Relaxed point defects in Nb3S4 (P63/m)

Each is one defect in a periodic cell, named by the atoms that it adds and removes. Nearby atoms may have rearranged, and its site needn't be the most stable one. Unless it was free, the lattice is the bulk crystal's, which may come from another functional.

One interstitial He atom (HeNb24S32), relaxed in r2SCAN+rVV10 with the lattice free:
57
Lattice="4.7984 8.3111 0 4.7984 -8.3111 0 0 0 -13.5363" pbc="T T T"
S 4.853 -2.817 -12.704
S 6.604 0.417 -12.715
Nb 4.163 0.884 -12.741
S 1.98 2.36 -12.715
Nb 6.791 3.046 -12.741
Nb 3.605 4.241 -12.741
S 5.974 5.393 -12.715
He 0.054 -0.047 -11.842
S 3.731 -5.487 -11.014
Nb 6.101 -4.335 -10.988
Nb 2.915 -3.14 -10.988
S 7.726 -2.454 -11.013
Nb 5.543 -0.978 -10.987
S 3.102 -0.511 -11.013
S 4.853 2.723 -11.024
S 4.853 -2.818 -9.332
S 6.632 0.445 -9.321
Nb 4.176 0.886 -9.298
S 1.99 2.321 -9.322
Nb 6.782 3.056 -9.298
Nb 3.6 4.228 -9.298
S 5.936 5.403 -9.322
Nb 6.105 -4.324 -7.662
Nb 2.923 -3.149 -7.662
Nb 5.531 -0.98 -7.662
S 3.768 -5.496 -7.639
S 7.714 -2.418 -7.639
S 3.076 -0.539 -7.639
S 4.853 2.723 -7.628
Nb 4.164 0.883 -5.972
Nb 6.791 3.047 -5.972
Nb 3.603 4.24 -5.972
S 4.853 -2.818 -5.936
S 6.608 0.416 -5.946
S 1.978 2.357 -5.946
S 5.973 5.396 -5.946
S 4.853 2.723 -4.256
S 3.732 -5.491 -4.246
Nb 6.102 -4.334 -4.22
Nb 2.915 -3.141 -4.22
S 7.728 -2.451 -4.246
Nb 5.541 -0.977 -4.22
S 3.098 -0.511 -4.246
S 4.853 -2.818 -2.564
S 6.63 0.445 -2.553
S 1.991 2.323 -2.553
S 5.937 5.401 -2.553
Nb 4.175 0.886 -2.53
Nb 6.783 3.055 -2.53
Nb 3.601 4.229 -2.53
S 3.77 -5.497 -0.871
Nb 6.106 -4.322 -0.894
Nb 2.924 -3.15 -0.894
S 7.715 -2.416 -0.871
Nb 5.53 -0.98 -0.894
S 3.074 -0.539 -0.871
S 4.853 2.723 -0.86
